Relaxed structures: P4/mmm SrNb4O6(001) on Im-3m V(100)

5 cells of SrNb4O6(001) on 10 of V(100), with [2-10] along [03-1]; the film is strained by +1.2% and +1.2% in the plane and −0.5% along its normal. The learned potential PET-MAD placed the film on the substrate, for up to three pairs of terminations. DFT then relaxed up to 6 Å on each side of the interface, with the rest of the substrate held and the rest of the film rigid, and the same atoms of each slab alone.

The interface (40 Nb, 60 O, 10 Sr and 80 V atoms), relaxed in r2SCAN+rVV10:
190
Lattice="2.9789 8.9367 0 -8.9367 2.9789 0 0 0 40.32" pbc="T T F"
V -1.492 1.482 6.981
V -7.45 4.461 6.981
V -4.471 4.461 6.981
V -1.492 4.461 6.981
V 1.486 4.461 6.981
V -4.471 7.44 6.981
V -1.492 7.44 6.981
V 1.486 7.44 6.981
V -4.471 10.419 6.981
V -1.492 10.419 6.981
V -5.958 2.973 8.318
V -2.98 2.973 8.318
V -0.001 2.973 8.318
V -5.958 5.952 8.318
V -2.98 5.952 8.318
V -0.001 5.952 8.318
V -5.959 8.931 8.318
V -2.98 8.931 8.318
V -0.001 8.931 8.318
V -5.959 11.91 8.318
V -1.49 1.487 9.816
V -7.448 4.466 9.816
V -4.469 4.466 9.816
V -1.49 4.466 9.816
V 1.489 4.466 9.816
V -4.469 7.445 9.816
V -1.49 7.445 9.816
V 1.489 7.445 9.816
V -4.469 10.424 9.816
V -1.49 10.423 9.816
V -5.958 2.977 11.341
V -2.979 2.977 11.341
V 0 2.977 11.341
V -5.958 5.956 11.341
V -2.979 5.956 11.341
V 0 5.956 11.341
V -5.958 8.935 11.341
V -2.979 8.935 11.341
V 0 8.935 11.341
V 2.979 8.935 11.341
V -7.467 4.502 12.717
V -4.418 4.484 12.735
V -4.512 10.379 12.733
V -1.476 1.508 12.836
V 1.468 4.501 12.843
V -4.467 7.427 12.839
V -1.442 10.356 12.755
V -1.467 4.48 12.859
V -1.5 7.4 12.873
V 1.445 7.447 12.86
V -5.928 2.895 14
V -5.939 5.983 14.246
V -2.902 2.947 14.283
V -2.988 8.833 14.302
V 2.93 8.948 14.262
V -0.021 3.053 14.369
V -2.94 5.969 14.387
V -6.058 8.889 14.376
V 0.061 8.882 14.41
V -0.058 5.981 14.462
V -7.468 4.445 15.521
V -4.386 4.498 15.571
V -4.598 10.295 15.584
V -1.325 10.196 15.657
V -1.408 1.587 15.938
V 1.49 4.501 15.93
V -4.587 7.373 15.928
V -1.486 4.441 15.969
V 1.459 7.559 16.012
V -1.551 7.383 16.059
V -5.899 2.691 16.424
V -3.441 2.986 17.198
V -5.964 5.189 17.216
V -6.082 9.049 17.246
V -3.13 9.129 17.249
V -8.456 3.021 17.257
V 0.357 3.05 17.258
V -3.168 5.882 17.444
V -0.239 6.043 17.539
V 0.2 9.061 17.498
Nb -5.831 2.72 18.995
Nb -1.626 3.258 18.992
Nb -6.289 6.868 19.01
O -3.732 2.97 19.147
O 0.512 3.534 19.145
O -1.793 5.419 19.095
O -0.069 7.672 19.113
Nb 1.978 7.986 19.147
O -6.51 8.939 19.146
O -2.723 9.532 19.145
O -1.564 1.112 19.212
O -5.994 4.79 19.177
O -4.159 6.939 19.215
Nb -2.124 7.518 19.165
O -4.95 11.569 19.174
Nb -1.318 1.205 21.211
Nb -3.698 2.984 21.199
Nb 0.475 3.569 21.2
O -8.162 4.488 21.247
Nb -6.064 4.786 21.224
Nb -1.883 5.35 21.212
O 0.199 5.661 21.204
Nb -4.247 7.149 21.223
Nb -6.646 8.918 21.237
Nb -2.514 9.55 21.227
Nb -4.894 11.349 21.235
O -3.964 5.058 21.26
Nb -0.119 7.745 21.262
O -4.585 9.245 21.25
O -0.433 9.825 21.259
Nb -5.768 2.688 23.3
O -3.684 2.986 23.336
Nb -1.6 3.276 23.286
O 0.482 3.573 23.334
O -6.067 4.769 23.346
O -1.894 5.36 23.333
Nb -6.372 6.847 23.295
Nb -2.204 7.443 23.291
O -0.111 7.742 23.345
Nb 1.979 8.055 23.294
O -6.657 8.938 23.34
O -2.508 9.533 23.339
O -4.878 11.341 23.345
O -1.325 1.194 23.35
O -4.284 7.132 23.352
O -8.155 4.47 25.37
O -3.985 5.066 25.37
O 0.186 5.661 25.37
O -4.58 9.236 25.37
O -0.41 9.832 25.37
Nb -1.302 1.19 25.456
Nb -3.687 2.981 25.457
Nb 0.483 3.577 25.457
Nb -6.068 4.765 25.456
Nb -1.898 5.361 25.456
Nb -4.283 7.152 25.457
Nb -0.113 7.747 25.457
Nb -6.664 8.935 25.456
Nb -2.494 9.531 25.456
Nb -4.879 11.322 25.457
Nb -5.772 2.681 27.391
Nb -1.601 3.277 27.391
Nb -6.367 6.852 27.391
Nb -2.197 7.448 27.391
Nb 1.973 8.043 27.391
O -1.306 1.192 27.574
O -3.686 2.98 27.573
O 0.484 3.575 27.573
O -6.073 4.766 27.574
O -1.902 5.362 27.574
O -4.282 7.15 27.573
O -0.111 7.746 27.573
O -6.668 8.937 27.574
O -2.498 9.532 27.574
O -4.877 11.321 27.573
Sr -8.109 4.466 29.256
Sr -3.939 5.062 29.256
Sr 0.231 5.658 29.256
Sr -4.535 9.233 29.256
Sr -0.364 9.828 29.256
O -5.813 2.683 29.498
O -1.643 3.279 29.498
O -6.409 6.854 29.498
O -2.238 7.449 29.498
O 1.932 8.045 29.498
O -1.161 1.215 31.44
Nb -5.658 2.698 31.43
O -3.649 2.988 31.411
Nb -1.488 3.294 31.43
O 0.521 3.584 31.411
O -5.928 4.79 31.44
O -1.757 5.385 31.44
Nb -6.254 6.869 31.43
O -4.245 7.158 31.411
Nb -2.084 7.464 31.43
O -0.074 7.754 31.411
Nb 2.087 8.06 31.43
O -6.523 8.96 31.44
O -2.353 9.556 31.44
O -4.841 11.329 31.411
Sr -7.888 4.506 32.994
Sr -3.717 5.101 32.994
Sr 0.453 5.697 32.994
Sr -4.313 9.272 32.994
Sr -0.143 9.868 32.994
O -5.97 2.657 33.343
O -1.799 3.253 33.343
O -6.565 6.828 33.343
O -2.395 7.424 33.343
O 1.776 8.019 33.343

The strained slab of P4/mmm SrNb4O6(001) alone (40 Nb, 60 O and 10 Sr atoms), relaxed in r2SCAN+rVV10:
110
Lattice="2.9789 8.9367 0 -8.9367 2.9789 0 0 0 28" pbc="T T F"
O -1.287 1.172 6.932
O -3.671 2.959 6.932
O 0.5 3.554 6.932
O -6.054 4.746 6.932
O -1.883 5.342 6.932
O -4.267 7.129 6.932
O -0.096 7.724 6.932
O -6.65 8.917 6.932
O -2.48 9.512 6.932
O -4.862 11.299 6.932
Nb -5.756 2.661 7.038
Nb -1.585 3.257 7.038
Nb -6.352 6.832 7.038
Nb -2.181 7.427 7.038
Nb 1.989 8.023 7.038
Nb -1.288 1.171 8.95
Nb -3.67 2.959 8.95
Nb 0.5 3.555 8.95
Nb -6.054 4.746 8.95
Nb -1.884 5.342 8.95
Nb -4.266 7.129 8.95
Nb -0.096 7.725 8.95
Nb -6.65 8.916 8.95
Nb -2.479 9.512 8.95
Nb -4.862 11.3 8.95
O -8.139 4.448 9.09
O -3.969 5.044 9.09
O 0.202 5.64 9.09
O -4.564 9.214 9.09
O -0.394 9.81 9.09
O -1.288 1.172 11.117
Nb -5.757 2.661 11.127
O -3.671 2.958 11.117
Nb -1.586 3.257 11.127
O 0.499 3.554 11.117
O -6.054 4.747 11.117
O -1.883 5.343 11.117
Nb -6.352 6.832 11.127
O -4.267 7.129 11.117
Nb -2.182 7.428 11.127
O -0.096 7.725 11.117
Nb 1.988 8.023 11.127
O -6.649 8.917 11.117
O -2.479 9.513 11.117
O -4.863 11.299 11.117
O -8.138 4.45 13.14
O -3.967 5.046 13.14
O 0.203 5.641 13.14
O -4.563 9.216 13.14
O -0.393 9.812 13.14
Nb -1.285 1.17 13.225
Nb -3.67 2.961 13.226
Nb 0.5 3.557 13.226
Nb -6.051 4.745 13.225
Nb -1.881 5.341 13.225
Nb -4.266 7.132 13.226
Nb -0.095 7.728 13.226
Nb -6.647 8.915 13.225
Nb -2.477 9.511 13.225
Nb -4.862 11.302 13.226
Nb -5.755 2.661 15.16
Nb -1.584 3.257 15.16
Nb -6.35 6.832 15.16
Nb -2.18 7.428 15.16
Nb 1.991 8.023 15.16
O -1.289 1.172 15.343
O -3.669 2.96 15.342
O 0.502 3.555 15.342
O -6.055 4.746 15.343
O -1.885 5.342 15.343
O -4.264 7.13 15.342
O -0.094 7.726 15.342
O -6.651 8.917 15.343
O -2.481 9.512 15.343
O -4.86 11.301 15.342
Sr -8.092 4.446 17.026
Sr -3.922 5.042 17.026
Sr 0.249 5.638 17.026
Sr -4.518 9.213 17.026
Sr -0.347 9.808 17.026
O -5.796 2.663 17.267
O -1.625 3.259 17.267
O -6.392 6.834 17.267
O -2.221 7.429 17.267
O 1.949 8.025 17.267
O -1.144 1.195 19.21
Nb -5.641 2.678 19.199
O -3.632 2.968 19.18
Nb -1.471 3.274 19.199
O 0.539 3.564 19.18
O -5.91 4.77 19.21
O -1.74 5.365 19.21
Nb -6.237 6.849 19.199
O -4.227 7.138 19.18
Nb -2.066 7.444 19.199
O -0.057 7.734 19.18
Nb 2.104 8.04 19.199
O -6.506 8.94 19.21
O -2.336 9.536 19.21
O -4.823 11.309 19.18
Sr -7.87 4.486 20.763
Sr -3.7 5.082 20.763
Sr 0.47 5.677 20.763
Sr -4.296 9.252 20.763
Sr -0.125 9.848 20.763
O -5.952 2.637 21.113
O -1.782 3.233 21.113
O -6.548 6.808 21.113
O -2.377 7.404 21.113
O 1.793 7.999 21.113

The interface (40 Nb, 60 O, 10 Sr and 80 V atoms), relaxed in r2SCAN+rVV10:
190
Lattice="2.9789 8.9367 0 -8.9367 2.9789 0 0 0 40.32" pbc="T T F"
V -1.492 1.482 6.877
V -7.45 4.461 6.877
V -4.471 4.461 6.877
V -1.492 4.461 6.877
V 1.486 4.461 6.877
V -4.471 7.44 6.877
V -1.492 7.44 6.877
V 1.486 7.44 6.877
V -4.471 10.419 6.877
V -1.492 10.419 6.877
V -5.958 2.973 8.213
V -2.98 2.973 8.213
V -0.001 2.973 8.213
V -5.958 5.952 8.213
V -2.98 5.952 8.213
V -0.001 5.952 8.213
V -5.959 8.931 8.213
V -2.98 8.931 8.213
V -0.001 8.931 8.213
V -5.959 11.91 8.213
V -1.49 1.487 9.711
V -7.448 4.466 9.711
V -4.469 4.466 9.711
V -1.49 4.466 9.711
V 1.489 4.466 9.711
V -4.469 7.445 9.711
V -1.49 7.445 9.711
V 1.489 7.445 9.711
V -4.469 10.424 9.711
V -1.49 10.423 9.711
V -5.958 2.977 11.237
V -2.979 2.977 11.237
V 0 2.977 11.237
V -5.958 5.956 11.237
V -2.979 5.956 11.237
V 0 5.956 11.237
V -5.958 8.935 11.237
V -2.979 8.935 11.237
V 0 8.935 11.237
V 2.979 8.935 11.237
V -1.498 1.538 12.637
V 1.473 7.431 12.6
V -4.453 10.407 12.614
V -4.473 1.515 12.706
V -7.404 4.494 12.684
V 1.475 4.465 12.709
V -4.462 7.385 12.72
V -1.5 7.422 12.717
V -4.45 4.459 12.779
V -1.516 4.48 12.763
V -8.91 3.027 14.026
V -5.946 8.848 14.124
V -0.033 8.966 14.119
V -5.907 2.993 14.224
V -0.008 3.055 14.203
V -0.048 5.936 14.242
V -2.958 8.849 14.153
V -3.01 3.042 14.304
V -5.928 5.922 14.307
V -2.995 5.901 14.384
V 1.482 7.445 15.477
V -4.43 10.391 15.476
V -1.505 1.578 15.555
V -7.371 4.454 15.687
V -4.483 1.538 15.761
V -4.52 7.338 15.783
V -1.483 7.363 15.781
V -7.435 7.466 15.789
V -4.482 4.394 16.048
V -1.52 4.543 15.96
V 2.931 8.921 16.625
V 0.092 8.972 16.721
V 0.018 2.895 16.845
V -3.007 8.88 16.791
V -5.851 9.144 16.777
V -6.244 2.552 17.317
V -2.817 2.808 17.346
V -6.267 5.858 17.331
V 0.379 6.259 17.279
V -3.087 6.021 17.371
O -6.759 5.772 19.242
O 0.693 6.661 19.178
O -3.395 11.031 19.218
O -2.667 2.617 19.265
O -3.065 6.132 19.295
Sr -1.247 8.753 19.537
Sr 0.114 0.474 19.571
Sr -0.839 4.62 19.633
Sr -5.439 8.035 19.593
Sr -4.759 4.078 19.726
O -5.726 10.244 20.949
O -0.323 2.528 21.044
O -3.329 8.51 21.007
O 0.86 9.087 20.954
Nb 1.123 6.974 21.113
Nb -2.443 2.199 21.206
O 1.413 4.891 21.202
Nb -7.2 5.82 21.225
Nb -3.612 10.584 21.164
O -4.499 1.89 21.334
O -6.913 3.747 21.337
Nb -3.024 6.429 21.281
O -0.992 6.738 21.299
O -5.099 6.142 21.379
O -2.729 4.341 21.468
O 1.188 7.061 23.049
O -2.303 2.11 23.11
O -7.277 5.843 23.129
O -3.727 10.496 23.085
O -3.043 6.584 23.166
Sr -4.83 4.04 23.348
Sr -0.04 0.452 23.382
Sr -0.641 4.615 23.352
Sr -5.41 8.197 23.375
Sr -1.242 8.781 23.365
O -4.52 1.946 25.026
O -0.35 2.541 25.026
O -6.901 3.732 25.026
O -2.73 4.327 25.026
O 1.44 4.923 25.026
O -5.116 6.116 25.026
O -0.946 6.712 25.026
O -3.326 8.498 25.026
O 0.844 9.094 25.026
O -5.712 10.286 25.026
Nb -2.435 2.242 25.208
Nb -7.201 5.817 25.208
Nb -3.03 6.413 25.208
Nb 1.14 7.008 25.208
Nb -3.626 10.583 25.208
Nb -4.519 1.946 27.142
Nb -0.349 2.542 27.142
Nb -6.902 3.731 27.143
Nb -2.732 4.326 27.143
Nb 1.439 4.922 27.143
Nb -5.115 6.116 27.142
Nb -0.945 6.712 27.142
Nb -3.327 8.497 27.143
Nb 0.843 9.092 27.143
Nb -5.711 10.287 27.142
O -0.052 0.456 27.23
O -4.818 4.03 27.23
O -0.647 4.626 27.23
O -5.414 8.201 27.23
O -1.243 8.797 27.23
O -4.518 1.942 29.262
Nb -2.434 2.243 29.263
O -0.348 2.538 29.262
O -6.905 3.733 29.263
O -2.735 4.329 29.263
O 1.435 4.924 29.263
Nb -7.201 5.817 29.263
O -5.114 6.113 29.262
Nb -3.03 6.413 29.263
O -0.944 6.708 29.262
Nb 1.14 7.009 29.263
O -3.331 8.499 29.263
O 0.84 9.095 29.263
O -5.71 10.283 29.262
Nb -3.626 10.584 29.263
O -0.051 0.455 31.292
O -4.817 4.03 31.292
O -0.647 4.625 31.292
O -5.413 8.2 31.292
O -1.243 8.796 31.292
Nb -4.526 1.944 31.454
Nb -0.355 2.54 31.454
Nb -6.899 3.72 31.454
Nb -2.729 4.316 31.454
Nb 1.442 4.911 31.454
Nb -5.122 6.115 31.454
Nb -0.951 6.71 31.454
Nb -3.324 8.486 31.454
Nb 0.846 9.082 31.454
Nb -5.717 10.285 31.454
Nb -2.432 2.25 33.354
Nb -7.198 5.825 33.354
Nb -3.028 6.42 33.354
Nb 1.143 7.016 33.354
Nb -3.623 10.591 33.354
O -4.524 1.945 33.478
O -0.354 2.541 33.478
O -6.904 3.733 33.482
O -2.734 4.329 33.482
O 1.437 4.925 33.482
O -5.12 6.115 33.478
O -0.95 6.711 33.478
O -3.329 8.499 33.482
O 0.841 9.095 33.482
O -5.716 10.286 33.478

The strained slab of P4/mmm SrNb4O6(001) alone (40 Nb, 60 O and 10 Sr atoms), relaxed in r2SCAN+rVV10:
110
Lattice="2.9789 8.9367 0 -8.9367 2.9789 0 0 0 28" pbc="T T F"
O -3.277 6.034 6.943
O 1.117 7.366 6.9
O -2.637 2.375 6.961
O -6.797 5.614 6.965
O -3.617 10.917 6.971
Sr 0.037 0.166 7.236
Sr -4.844 3.913 7.244
Sr -0.951 4.452 7.203
Sr -5.386 7.746 7.198
Sr -1.026 8.751 7.234
O -0.346 2.405 8.645
O 1.357 4.822 8.56
O -3.281 8.394 8.588
O -0.951 6.584 8.66
Nb 1.154 6.817 8.742
O -5.7 10.035 8.739
Nb -7.255 5.661 8.833
Nb -3.017 6.307 8.846
Nb -3.612 10.399 8.813
O -4.511 1.789 8.931
Nb -2.432 2.114 8.869
O 0.868 9.059 8.904
O -2.72 4.264 9.005
O -6.974 3.665 9.056
O -5.111 6.048 9.066
O -7.335 5.928 10.742
O 1.112 6.89 10.682
O -3.675 10.395 10.741
O -2.352 2.219 10.781
O -2.933 6.494 10.76
Sr -0.062 0.376 11.034
Sr -4.82 3.966 10.984
Sr -5.424 8.11 11.04
Sr -0.668 4.556 11.06
Sr -1.25 8.728 11.053
O -4.528 1.898 12.673
O -0.358 2.493 12.673
O -6.909 3.684 12.672
O -2.738 4.279 12.672
O 1.432 4.875 12.672
O -5.124 6.068 12.673
O -0.954 6.664 12.673
O -3.334 8.45 12.672
O 0.836 9.046 12.672
O -5.72 10.238 12.673
Nb -2.443 2.194 12.855
Nb -7.209 5.769 12.855
Nb -3.039 6.365 12.855
Nb 1.132 6.961 12.855
Nb -3.634 10.535 12.855
Nb -4.528 1.898 14.788
Nb -0.357 2.494 14.788
Nb -6.91 3.683 14.79
Nb -2.74 4.278 14.79
Nb 1.431 4.874 14.79
Nb -5.123 6.068 14.788
Nb -0.953 6.664 14.788
Nb -3.336 8.449 14.79
Nb 0.835 9.045 14.79
Nb -5.719 10.239 14.788
O -0.06 0.408 14.877
O -4.826 3.982 14.877
O -0.655 4.578 14.877
O -5.422 8.153 14.877
O -1.251 8.749 14.877
O -4.527 1.894 16.909
Nb -2.442 2.195 16.91
O -0.356 2.49 16.909
O -6.914 3.685 16.91
O -2.743 4.281 16.91
O 1.427 4.876 16.91
Nb -7.209 5.769 16.91
O -5.122 6.065 16.909
Nb -3.038 6.365 16.91
O -0.952 6.661 16.909
Nb 1.132 6.961 16.91
O -3.339 8.451 16.91
O 0.832 9.047 16.91
O -5.718 10.235 16.909
Nb -3.634 10.536 16.91
O -0.059 0.407 18.939
O -4.825 3.982 18.939
O -0.655 4.578 18.939
O -5.421 8.152 18.939
O -1.251 8.748 18.939
Nb -4.534 1.896 19.1
Nb -0.363 2.492 19.1
Nb -6.907 3.672 19.1
Nb -2.737 4.268 19.1
Nb 1.434 4.863 19.1
Nb -5.13 6.067 19.1
Nb -0.959 6.662 19.1
Nb -3.332 8.438 19.1
Nb 0.838 9.034 19.1
Nb -5.725 10.237 19.1
Nb -2.44 2.202 21
Nb -7.206 5.777 21
Nb -3.036 6.372 21
Nb 1.135 6.968 21
Nb -3.631 10.543 21
O -4.532 1.897 21.125
O -0.362 2.493 21.125
O -6.912 3.685 21.128
O -2.742 4.281 21.128
O 1.429 4.877 21.128
O -5.128 6.067 21.125
O -0.958 6.663 21.125
O -3.338 8.452 21.128
O 0.833 9.047 21.128
O -5.724 10.238 21.125
